Relaxed surfaces of KNa2Mg3In3Pb3Se12 (Imma)

Miller indices refer to the conventional cell with roughly a = 24.8 Å, b = 8.4 Å, c = 11.5 Å. A slab's termination, or an adsorbate's site, needn't be the most stable one. Unless it was free, the lattice is the bulk crystal's, which may come from another functional.

A (310) slab (12 In, 4 K, 12 Mg, 8 Na, 12 Pb and 48 Se atoms), relaxed in r2SCAN with the first 48 atoms held:
96
Lattice="11.4997 0 0 -5.7498 17.6308 0 0 0 24.7927" pbc="T T F"
Se -2.736 11.687 10.718
Se 8.764 0.05 10.837
Se -0.076 2.697 10.845
Se 3.016 5.84 10.805
Se 5.653 8.556 10.827
Se -0.207 14.431 10.825
Na 2.881 2.8 10.949
Pb 0 5.716 10.927
In 5.75 5.716 10.927
Mg 2.868 8.631 10.903
Na 8.619 8.633 10.905
In 0 11.573 10.906
Pb 5.75 11.583 10.917
Mg -2.875 14.532 10.927
K 2.875 14.532 10.927
Pb 0 17.48 10.938
In 5.75 17.491 10.948
Mg 8.632 2.802 10.952
Se 5.846 2.877 11.027
Se 8.484 5.593 11.049
Se 0.076 8.736 11.01
Se 2.736 11.383 11.018
Se 5.957 14.633 11.03
Se -3.014 17.377 11.136
Se 8.484 2.861 13.744
Se 2.736 8.708 13.656
Se 5.846 5.578 13.765
Na 2.881 5.654 13.843
Mg 8.632 5.652 13.841
In 0 8.594 13.845
Se 0.207 11.452 13.763
Se -3.014 14.702 13.775
Se 5.826 17.349 13.783
Pb 0 2.738 13.865
In 5.75 2.738 13.865
Se -0.076 5.758 13.948
Pb 5.75 8.605 13.855
K -2.875 11.553 13.865
Mg 2.875 11.553 13.865
Pb 0 14.502 13.876
In 5.75 14.512 13.886
Mg -2.882 17.454 13.89
Na 2.869 17.452 13.888
Se 3.016 2.614 13.987
Se -2.736 8.404 13.956
Se 5.543 11.654 13.968
Se -0.096 17.529 13.966
Se 3.014 14.398 14.075
K -2.868 17.486 7.398
Se 2.656 14.782 7.633
Se 2.659 3.112 7.714
Se 8.409 8.883 7.704
Se -2.688 14.29 7.882
Se 8.8 2.668 8.002
Se 0.116 5.66 7.98
Na 8.622 5.724 8.024
Se 3.047 8.495 7.973
Pb -0.107 8.605 8.041
Se 5.881 11.511 7.969
Na 2.886 11.566 7.987
Se 0.229 17.413 7.993
Pb 5.691 2.749 8.072
Se 5.667 5.808 8.136
Se -0.054 11.664 8.113
Pb 5.67 14.477 8.054
In 0.014 2.794 8.201
Mg 2.879 5.772 8.218
In 5.759 8.627 8.182
Mg -2.85 11.583 8.151
In 0.026 14.477 8.167
Mg 2.892 17.522 8.236
Se 5.583 17.561 8.156
Mg 2.879 2.682 16.574
In 0.014 5.66 16.592
Se -0.167 8.524 16.637
Mg 8.642 8.563 16.557
In 5.776 11.608 16.626
Mg 2.9 14.502 16.642
In 0.009 17.458 16.61
Se 5.667 2.646 16.657
Pb 5.691 5.705 16.721
Pb -0.08 11.608 16.739
Se 5.696 14.421 16.679
Na 8.622 2.73 16.769
Se 0.116 2.794 16.813
Se 8.8 5.787 16.791
Se 5.979 8.671 16.8
Na -2.864 14.519 16.806
Se 0.131 14.574 16.824
Pb 5.643 17.48 16.751
Se -2.702 17.589 16.82
Se 3.062 11.795 16.91
Se 2.659 5.342 17.079
Se 2.659 17.202 17.089
Se -3.094 11.303 17.16
K 2.882 8.599 17.394

A (510) slab (18 In, 6 K, 18 Mg, 12 Na, 18 Pb and 72 Se atoms), relaxed in r2SCAN with the first 51 atoms held:
144
Lattice="11.4997 0 0 -5.7498 24.3089 0 0 0 27.8806" pbc="T T F"
Se 3.016 20.559 11.541
Se 0.207 8.627 11.577
Se 5.846 23.488 12.042
Se -2.736 11.631 12.126
Mg -2.868 23.542 12.134
Na 2.881 23.544 12.136
In 0 11.42 12.188
Pb 5.75 11.413 12.175
Se 2.736 11.264 12.343
Se -0.076 23.619 12.263
Se 8.486 2.243 12.693
In 5.75 2.087 12.848
Se -0.076 14.198 12.774
Se 3.014 1.876 12.91
Pb 0 2.095 12.861
Mg -2.868 14.274 12.903
Na 2.881 14.272 12.9
Se 5.846 14.328 12.994
Se 5.957 4.88 13.46
Se 3.016 17.257 13.495
K 2.875 4.953 13.584
Mg 8.625 4.953 13.584
Pb 0 17.108 13.584
In 5.75 17.108 13.584
Se -0.207 5.027 13.708
Se -3.016 16.959 13.672
Se 5.653 19.888 14.173
In 0 7.82 14.319
Pb 5.75 7.812 14.306
Se 2.736 8.031 14.257
Na -2.881 19.943 14.267
Mg 2.868 19.942 14.265
Se 0.076 20.018 14.394
Se 8.764 7.664 14.474
Se -2.736 22.952 14.824
Se 0.076 10.597 14.905
Mg 2.868 10.673 15.034
Na 8.619 10.672 15.031
Se 2.736 22.585 15.041
In 0 22.796 14.979
Pb 5.75 22.803 14.992
Se 5.653 10.728 15.125
Se 5.543 1.28 15.591
Se -3.016 13.657 15.626
Mg 2.875 1.353 15.715
K 8.625 1.353 15.715
Pb 0 13.507 15.715
In 5.75 13.507 15.715
Se 0.207 1.426 15.839
Se 3.016 13.358 15.803
Se 5.846 16.287 16.304
Se 0.43 6.517 7.741
Se -2.62 19.064 7.694
Se 5.643 6.638 7.936
Na 8.672 6.728 7.878
Se 2.444 18.603 7.851
Pb 5.996 18.612 7.954
In -0.042 18.947 8.244
Mg 3.007 6.895 8.333
Se 8.449 9.633 8.336
K 2.881 12.518 8.358
Pb 0.039 9.192 8.643
Na 2.863 21.411 8.633
Se -0.21 21.599 8.573
Se 3.088 9.395 8.744
Se 5.849 21.254 8.745
In 5.859 9.199 8.859
Mg -2.921 21.42 8.947
Se 8.883 0.233 9.04
Se -3.148 24.099 9.23
Se 5.984 12.062 9.282
Pb 0.214 24.284 9.401
Se -0.131 12.228 9.457
In 0.008 0.101 9.574
Mg -2.831 12.142 9.572
Na 2.875 2.719 10.049
Se -0.14 2.765 9.953
Se -2.744 14.858 10.027
Se 2.649 15.25 9.973
Se 5.834 2.86 10.125
Pb 5.645 14.832 10.116
Mg 8.628 2.74 10.185
In -0.011 14.807 10.208
Se 8.524 5.428 10.541
In 5.809 5.581 10.48
Pb 0.101 5.668 10.457
Mg 2.779 17.897 10.509
Se 3.073 5.759 10.611
Se 0.007 17.735 10.66
Na -2.905 17.8 10.654
Se 5.608 17.904 10.707
Se 5.547 8.449 11.432
K 8.636 8.511 11.417
In 5.734 20.622 11.44
Mg 2.883 8.716 11.509
Pb 0.014 20.687 11.454
Se -3.008 20.826 11.495
Mg -2.86 16.275 16.349
Pb 5.725 4.241 16.431
Se 8.701 4.442 16.394
Se -0.072 16.435 16.416
Se 2.702 4.038 16.495
In -0.065 4.323 16.482
Na 2.897 16.373 16.452
Se -2.685 19.008 17.03
Se -0.14 7.041 17.192
Se 5.742 7.214 17.232
In 0.075 19.289 17.248
Se 2.778 19.366 17.154
Na 2.836 7.155 17.274
Pb 5.839 19.22 17.324
Mg 8.511 7.078 17.38
Mg 2.85 22.096 17.57
In 5.726 10.147 17.709
Se 0.167 22.018 17.692
Pb -0.136 10.112 17.817
Se 3.011 10.118 17.905
Se 5.49 22.115 17.893
Se 8.386 9.762 17.973
In -0.027 0.472 18.308
Mg 2.909 12.833 18.331
Se 5.66 12.739 18.432
Pb 5.953 0.637 18.462
Na -2.883 12.658 18.478
K -2.895 21.974 18.456
Se 0.173 12.875 18.602
Se 8.856 0.322 18.88
Se 2.506 0.838 18.851
Mg 2.766 3.491 19.032
In 0.126 15.741 18.996
Se -2.648 15.467 19.089
Se 0.032 3.717 19.179
Pb 5.83 15.754 19.236
Se 5.513 3.306 19.313
Na 8.572 3.54 19.295
Se 2.715 15.33 19.432
Mg -2.727 17.978 19.394
In 5.68 5.975 19.645
Se -0.183 18.336 19.84
Pb 0.223 6.348 19.952
Se 8.154 6.357 20.04
Se 6.321 18.476 20.089
Se 3.116 5.863 20.23
K 3.011 18.476 20.377

A (110) slab (12 In, 4 K, 12 Mg, 8 Na, 12 Pb and 48 Se atoms), relaxed in r2SCAN:
96
Lattice="11.4997 0 0 -5.7498 13.0692 0 0 0 30.4443" pbc="T T F"
Se 2.375 9.326 7.466
Pb 5.328 9.224 7.909
Se -0.19 2.374 7.972
Se 5.973 2.624 7.953
Se -2.506 9.143 8.006
Na 2.894 2.323 8.051
In 0.029 8.978 8.391
Mg 8.635 2.366 8.489
K 2.855 6.382 8.78
Se 6.004 6.711 8.989
Pb 5.833 -0.001 9.119
Se 3.063 13.025 9.261
Se -3.038 12.947 9.42
In 0.007 0.163 9.516
Se -0.217 6.517 9.457
Mg -2.863 6.924 9.475
Se 8.425 4.199 10.282
In 5.748 3.697 10.412
Se 5.844 10.542 10.354
Pb 0.012 3.799 10.461
Mg -2.847 10.436 10.478
Se 3.025 3.762 10.629
Na 2.849 10.405 10.574
Se -0.073 10.281 10.751
Se 5.69 1.258 11.731
Pb 5.741 7.76 11.69
Mg 2.916 1.184 11.843
In 0.019 7.764 11.923
Se -2.782 8.034 11.852
Se 0.107 1.142 12.045
Na 8.632 1.167 11.995
Se 2.743 7.722 12.019
Se 5.567 5.006 13.042
Se -3.053 11.742 13.03
Mg 2.903 5.179 13.126
K 8.642 5.211 13.279
Pb 0.009 11.733 13.289
Se 0.228 5.273 13.361
Se 3.025 11.618 13.397
In 5.758 11.772 13.412
Se 3.101 2.551 14.238
Se 0.11 8.947 14.518
Mg 2.891 9.108 14.495
Se 5.663 9.226 14.536
In 5.782 2.599 14.618
Na -2.871 9.148 14.626
Se 8.531 2.402 14.73
Pb 0.009 2.604 14.688
Se 2.782 6.649 15.714
Pb 5.759 6.447 15.756
In 0.032 6.452 15.826
Na -2.871 12.972 15.818
Se 5.86 0.104 15.927
Se 5.663 12.894 15.908
Mg 2.891 13.012 15.95
Se -2.649 6.5 16.206
In 5.758 10.348 17.032
Se 3.025 10.502 17.048
Se 5.978 3.778 17.083
K 2.892 3.84 17.165
Pb 0.009 10.387 17.156
Mg 8.653 3.872 17.319
Se -0.183 4.045 17.402
Se -3.053 10.378 17.414
Se 8.493 1.329 18.425
Na 2.882 7.884 18.449
Se 5.857 7.909 18.4
In 5.769 1.286 18.522
Se 2.968 1.017 18.592
Mg -2.834 7.867 18.601
Se -0.06 7.793 18.713
Pb -0.009 1.291 18.755
Se -0.073 11.839 19.693
Se 8.775 5.289 19.815
Na 2.849 11.715 19.87
Pb 5.762 5.252 19.983
In -0.002 5.354 20.032
Mg -2.847 11.684 19.966
Se 5.844 11.579 20.091
Se 2.675 4.852 20.162
In 5.757 8.888 20.928
Mg 2.887 2.127 20.97
Se 5.533 2.534 20.987
Se -3.038 9.173 21.025
Se 3.063 9.095 21.183
Pb 0.083 9.052 21.326
Se 0.255 2.34 21.456
K 8.605 2.669 21.664
Mg 2.885 6.685 21.956
In 5.779 0.073 22.053
Na -2.856 6.728 22.393
Se -2.506 12.977 22.438
Se 0.223 6.427 22.491
Se 5.56 6.677 22.473
Pb 5.328 12.896 22.536
Se 2.375 12.794 22.978
